Relaxed structures from a DFT study of the gas-phase reaction MoO2Br2 + Si(OH)(NH2)3 → MoO(OSi(NH2)3)(OH)Br2; second reactant: a molecular model of a silanol on nitride, surface modeled: silicon nitride

They can include metastable forms and fragments. Learned potentials proposed many of the starting structures.

A free molecule (2 Br, 7 H, 1 Mo, 3 N, 3 O and 1 Si atoms, singlet), relaxed in ωB97X-D3(BJ):
17
pbc="F F F"
Mo -0.349 -1.503 1.168
Br -2.625 -0.429 1.193
Br 1.905 -2.215 0.298
N -0.656 2.349 -0.21
H -1.652 2.221 -0.094
H -0.352 3.218 0.204
Si 0.361 1 -0.1
N 1.952 1.426 -0.453
H 2.718 0.854 -0.132
H 2.202 2.052 -1.201
N -0.34 -0.324 -1.039
H -1.251 -0.154 -1.447
H 0.286 -0.728 -1.726
O 0.38 0.196 1.361
O -1.077 -2.924 0.22
H -1.206 -2.927 -0.735
O -0.297 -2.111 2.693

The reactants' complex (2 Br, 7 H, 1 Mo, 3 N, 3 O and 1 Si atoms, singlet), relaxed in ωB97X-D3(BJ):
17
pbc="F F F"
Mo -2.256 -0.024 0.536
Br -2.212 0.833 2.879
Br -4.656 -0.309 0.771
O -2.156 0.999 -0.779
O -1.772 -1.566 0.098
N -0.061 0.406 0.854
H 0.169 0.038 1.774
H 0.011 1.417 0.944
Si 1.106 -0.23 -0.376
N 2.717 0.139 -0.022
H 3.158 1.004 -0.283
H 3.337 -0.521 0.417
N 0.629 0.577 -1.782
H 1.183 0.519 -2.621
H -0.339 0.798 -1.967
O 1.015 -1.85 -0.214
H 0.126 -2.23 -0.231

The reactants' complex (2 Br, 7 H, 1 Mo, 3 N, 3 O and 1 Si atoms, singlet), relaxed in ωB97X-D3(BJ):
17
pbc="F F F"
Mo -1.799 -1.426 -0.289
Br -2.813 -0.528 -2.385
Br -3.457 -3.199 -0.343
O -0.371 -2.299 -0.248
O -2.085 -0.73 1.2
N 0.545 0.589 1.796
H -0.277 0.102 2.121
H 1.199 0.788 2.536
Si 1.056 0.51 0.187
N 1.937 1.898 -0.206
H 2.704 1.884 -0.857
H 1.792 2.79 0.235
N -0.507 0.376 -0.716
H -1.101 1.186 -0.553
H -0.33 0.371 -1.718
O 1.959 -0.72 -0.391
H 1.547 -1.593 -0.37
